Relaxed structures from a DFT study of these cases:
- an inhibitor layer of butanethiol (bound by BuSH → C4H9S* + ½ H2) on Mo(110), with half a layer of O in threefold hollows (2×1)
- a full inhibitor layer of butanethiol (bound by BuSH → C4H9S* + ½ H2) on Mo(110), with half a layer of O in threefold hollows (2×1)

They can include metastable forms and reference structures, such as a clean host or a free molecule. Learned potentials proposed many of the starting structures, and made any amorphous part.

A slab (Mo104O13), relaxed in r2SCAN+rVV10 with the first 52 atoms held:
117
Lattice="13.7045 0 0 -5.4097 13.2607 0 0 0 27.5" pbc="T T F"
Mo 2.164 0.51 6
Mo 9.016 0.51 6
Mo -0.361 1.53 6
Mo 6.492 1.53 6
Mo 3.967 2.55 6
Mo 10.819 2.55 6
Mo 1.443 3.57 6
Mo 8.295 3.57 6
Mo -1.082 4.59 6
Mo 5.77 4.59 6
Mo 3.246 5.61 6
Mo 10.098 5.61 6
Mo 0.721 6.63 6
Mo 7.573 6.63 6
Mo -1.803 7.65 6
Mo 5.049 7.65 6
Mo 2.525 8.671 6
Mo 9.377 8.671 6
Mo 0 9.691 6
Mo 6.852 9.691 6
Mo -2.525 10.711 6
Mo 4.328 10.711 6
Mo 1.803 11.731 6
Mo 8.655 11.731 6
Mo -0.721 12.751 6
Mo 6.131 12.751 6
Mo 0 0 8.223
Mo 6.852 0 8.223
Mo 4.328 1.02 8.223
Mo 11.18 1.02 8.223
Mo 1.803 2.04 8.223
Mo 8.655 2.04 8.223
Mo -0.721 3.06 8.223
Mo 6.131 3.06 8.223
Mo 3.606 4.08 8.223
Mo 10.459 4.08 8.223
Mo 1.082 5.1 8.223
Mo 7.934 5.1 8.223
Mo -1.443 6.12 8.223
Mo 5.41 6.12 8.223
Mo 2.885 7.14 8.223
Mo 9.737 7.14 8.223
Mo 0.361 8.161 8.223
Mo 7.213 8.161 8.223
Mo -2.164 9.181 8.223
Mo 4.688 9.181 8.223
Mo 2.164 10.201 8.223
Mo 9.016 10.201 8.223
Mo -0.361 11.221 8.223
Mo 6.492 11.221 8.223
Mo -2.885 12.241 8.223
Mo 3.967 12.241 8.223
Mo 2.187 0.515 10.433
Mo -0.337 1.535 10.432
Mo 10.843 2.554 10.432
Mo 8.319 3.575 10.431
Mo 5.795 4.595 10.432
Mo 3.27 5.615 10.433
Mo 0.745 6.635 10.433
Mo -1.78 7.655 10.433
Mo 9.4 8.675 10.432
Mo 6.876 9.695 10.432
Mo 4.351 10.715 10.432
Mo 1.826 11.735 10.433
Mo -0.699 12.756 10.433
Mo 9.029 0.509 10.485
Mo 6.503 1.531 10.484
Mo 3.979 2.551 10.484
Mo 1.453 3.573 10.484
Mo -1.07 4.59 10.484
Mo 10.11 5.611 10.484
Mo 7.586 6.63 10.485
Mo 5.061 7.65 10.484
Mo 2.537 8.67 10.485
Mo 0.012 9.69 10.485
Mo -2.513 10.711 10.485
Mo 8.668 11.73 10.485
Mo 6.143 12.751 10.485
Mo 0.133 0.028 12.634
Mo 11.316 1.046 12.634
Mo 8.787 2.067 12.633
Mo 6.267 3.086 12.633
Mo 3.738 4.106 12.634
Mo 1.217 5.127 12.633
Mo -1.311 6.148 12.634
Mo 9.872 7.168 12.633
Mo 7.345 8.187 12.634
Mo 4.824 9.206 12.633
Mo 2.297 10.227 12.634
Mo -0.226 11.247 12.633
Mo -2.751 12.268 12.634
Mo 6.817 0.004 12.698
Mo 4.293 1.022 12.698
Mo 1.767 2.045 12.699
Mo -0.758 3.063 12.699
Mo 10.423 4.083 12.698
Mo 7.899 5.104 12.697
Mo 5.373 6.121 12.698
Mo 2.851 7.144 12.698
Mo 0.325 8.162 12.699
Mo -2.199 9.185 12.697
Mo 8.98 10.203 12.698
Mo 6.456 11.224 12.698
Mo 3.931 12.243 12.698
O 8.479 0.455 13.81
O 5.955 1.474 13.811
O 3.429 2.494 13.811
O 0.903 3.516 13.812
O -1.62 4.538 13.81
O 9.561 5.556 13.81
O 7.036 6.577 13.81
O 4.513 7.596 13.811
O 1.986 8.615 13.811
O -0.537 9.636 13.81
O -3.062 10.657 13.81
O 8.118 11.677 13.81
O 5.593 12.695 13.811

A slab (C32H72Mo104O13S8), relaxed in r2SCAN+rVV10 with the first 52 atoms held:
229
Lattice="13.7045 0 0 -5.4097 13.2607 0 0 0 27.5" pbc="T T F"
Mo 2.164 0.51 6
Mo 9.016 0.51 6
Mo -0.361 1.53 6
Mo 6.492 1.53 6
Mo 3.967 2.55 6
Mo 10.819 2.55 6
Mo 1.443 3.57 6
Mo 8.295 3.57 6
Mo -1.082 4.59 6
Mo 5.77 4.59 6
Mo 3.246 5.61 6
Mo 10.098 5.61 6
Mo 0.721 6.63 6
Mo 7.573 6.63 6
Mo -1.803 7.65 6
Mo 5.049 7.65 6
Mo 2.525 8.671 6
Mo 9.377 8.671 6
Mo 0 9.691 6
Mo 6.852 9.691 6
Mo -2.525 10.711 6
Mo 4.328 10.711 6
Mo 1.803 11.731 6
Mo 8.655 11.731 6
Mo -0.721 12.751 6
Mo 6.131 12.751 6
Mo 0 0 8.223
Mo 6.852 0 8.223
Mo 4.328 1.02 8.223
Mo 11.18 1.02 8.223
Mo 1.803 2.04 8.223
Mo 8.655 2.04 8.223
Mo -0.721 3.06 8.223
Mo 6.131 3.06 8.223
Mo 3.606 4.08 8.223
Mo 10.459 4.08 8.223
Mo 1.082 5.1 8.223
Mo 7.934 5.1 8.223
Mo -1.443 6.12 8.223
Mo 5.41 6.12 8.223
Mo 2.885 7.14 8.223
Mo 9.737 7.14 8.223
Mo 0.361 8.161 8.223
Mo 7.213 8.161 8.223
Mo -2.164 9.181 8.223
Mo 4.688 9.181 8.223
Mo 2.164 10.201 8.223
Mo 9.016 10.201 8.223
Mo -0.361 11.221 8.223
Mo 6.492 11.221 8.223
Mo -2.885 12.241 8.223
Mo 3.967 12.241 8.223
Mo 2.192 0.505 10.416
Mo -0.35 1.531 10.421
Mo 1.468 3.547 10.438
Mo 8.328 3.568 10.431
Mo 5.779 4.583 10.416
Mo 3.273 5.616 10.426
Mo 0.729 6.62 10.419
Mo 5.075 7.651 10.438
Mo 6.87 9.691 10.439
Mo 4.348 10.706 10.43
Mo 1.816 11.728 10.409
Mo 8.679 11.726 10.43
Mo -0.709 12.743 10.432
Mo 9.038 0.51 10.474
Mo 6.514 1.527 10.473
Mo 3.982 2.558 10.452
Mo 10.825 2.555 10.468
Mo -1.062 4.589 10.489
Mo 10.142 5.629 10.491
Mo 7.58 6.62 10.469
Mo -1.809 7.643 10.458
Mo 2.56 8.675 10.476
Mo 9.389 8.678 10.462
Mo 0.007 9.69 10.472
Mo -2.526 10.722 10.473
Mo 6.162 12.757 10.497
Mo 6.848 0.016 12.64
Mo 1.799 2.05 12.617
Mo 3.708 4.065 12.644
Mo 7.899 5.119 12.627
Mo 2.897 7.17 12.643
Mo 0.385 8.239 12.591
Mo 0.187 0.015 12.654
Mo 4.334 1.03 12.709
Mo 11.323 1.059 12.705
Mo 8.74 2.069 12.724
Mo -0.708 3.147 12.678
Mo 6.266 3.095 12.659
Mo 1.268 5.152 12.655
Mo 5.381 6.119 12.703
Mo 9.799 7.122 12.653
Mo 7.249 8.192 12.733
Mo -2.154 9.191 12.734
Mo 4.86 9.229 12.689
Mo 2.271 10.264 12.682
Mo -0.188 11.261 12.659
Mo 6.493 11.271 12.651
Mo -2.797 12.226 12.667
Mo 3.948 12.296 12.655
Mo 10.435 4.079 12.772
Mo 8.968 10.194 12.759
Mo -1.24 6.173 12.855
O 8.4 0.375 13.84
O 6.02 1.46 13.805
O 3.322 2.423 13.834
O 0.975 3.483 13.778
O 7.007 6.508 13.824
O 4.471 7.564 13.849
O 1.953 8.576 13.756
O -0.471 9.632 13.81
O 5.553 12.656 13.8
O -1.633 4.47 13.896
O 9.412 5.511 13.852
O -3.111 10.651 13.858
O 8.073 11.677 13.854
S 12.981 1.3 14.546
S -2.416 7.523 14.451
S 5.139 4.495 14.555
S 3.823 10.471 14.596
S -1.335 12.729 14.576
S 0.538 6.262 14.71
S 9.883 2.701 14.762
S 8.368 8.872 14.774
H 2.164 0.556 15.515
H 8.279 4.336 15.493
H 6.791 10.557 15.549
H 3.235 3.712 15.803
H 11.346 0.155 15.906
C 8.636 3.4 15.926
H 0.704 4.195 15.919
H 3.467 5.478 15.943
H 2.1 9.324 15.851
H -3.207 12.087 15.927
C -2.613 13.003 15.884
H 7.807 2.688 15.971
C 3.964 4.504 15.987
H -0.932 4.827 15.983
H 3.691 8.58 16.034
C 3.151 9.532 16.042
C 7.173 9.619 15.958
C 12.371 0.479 16.086
C 0.12 5.104 16.08
H 6.344 8.911 16.053
H 7.597 12.857 16.206
C -2.71 7.402 16.252
H 9.921 7.247 16.363
H -2.786 9.52 16.515
H -2.174 6.512 16.587
H -1.175 8.85 16.67
C -2.226 8.673 16.927
H 11.884 2.339 17.025
H 7.761 5.94 16.982
H 4.116 0.938 17.086
H 8.686 10.571 17.145
C 3.429 0.093 17.216
C 12.487 1.452 17.244
H 10.175 4.224 17.181
H -0.183 1.798 17.338
H 5.233 3.329 17.25
C 9.272 3.61 17.293
C 4.736 4.305 17.277
H 5.528 5.057 17.343
C 7.891 9.826 17.282
C 3.369 10.32 17.317
H 2.761 11.231 17.291
C 0.439 5.771 17.406
H 1.504 6.026 17.445
H 4.411 10.646 17.386
H -0.097 6.724 17.488
H 8.39 8.893 17.569
H -1.38 12.512 17.575
H 9.597 2.641 17.685
H 1.854 1.369 17.913
C 8.092 5.757 18.009
H 6.449 11.182 18.122
C 2.361 0.456 18.244
H 9.02 6.314 18.161
H 7.364 3.739 18.279
C 8.318 4.275 18.288
H -3.819 12.934 18.262
H 11.008 0.45 18.442
C -2.397 8.61 18.441
C 6.966 10.261 18.41
H 3.055 3.641 18.452
H 0.6 3.92 18.483
C 3.847 4.397 18.512
H -0.993 4.637 18.536
H 3.343 5.369 18.517
H 1.975 9.153 18.474
C 3.015 9.492 18.55
H 6.187 9.502 18.549
C 12.033 0.825 18.557
C 0.076 4.877 18.585
H 3.631 8.584 18.56
H 7.342 6.183 18.681
H 10.268 8.365 18.682
H -2.651 10.736 18.743
H -1.789 7.792 18.844
H 7.246 13.211 18.773
H -0.98 10.19 18.896
C -2.019 9.924 19.111
H 8.723 4.159 19.299
H 11.47 2.672 19.546
C 2.927 0.656 19.642
H 3.705 1.423 19.641
H 8.491 11.24 19.605
C 12.1 1.797 19.727
C 7.716 10.476 19.718
H 5.159 3.268 19.824
C 4.636 4.227 19.804
C 3.22 10.269 19.844
H -0.582 2.155 19.878
H 5.391 5.011 19.904
C 0.406 5.506 19.931
H 4.259 10.593 19.942
H 2.596 11.165 19.863
H 1.474 5.72 20.012
H 8.21 9.556 20.04
H -2.037 12.993 20.019
H -0.129 6.451 20.065
H -2.138 9.874 20.195
H 2.154 0.967 20.348
H 7.048 10.797 20.52
H 11.767 1.33 20.656
H 3.986 4.272 20.681
H 2.971 9.667 20.72
H 0.132 4.849 20.759
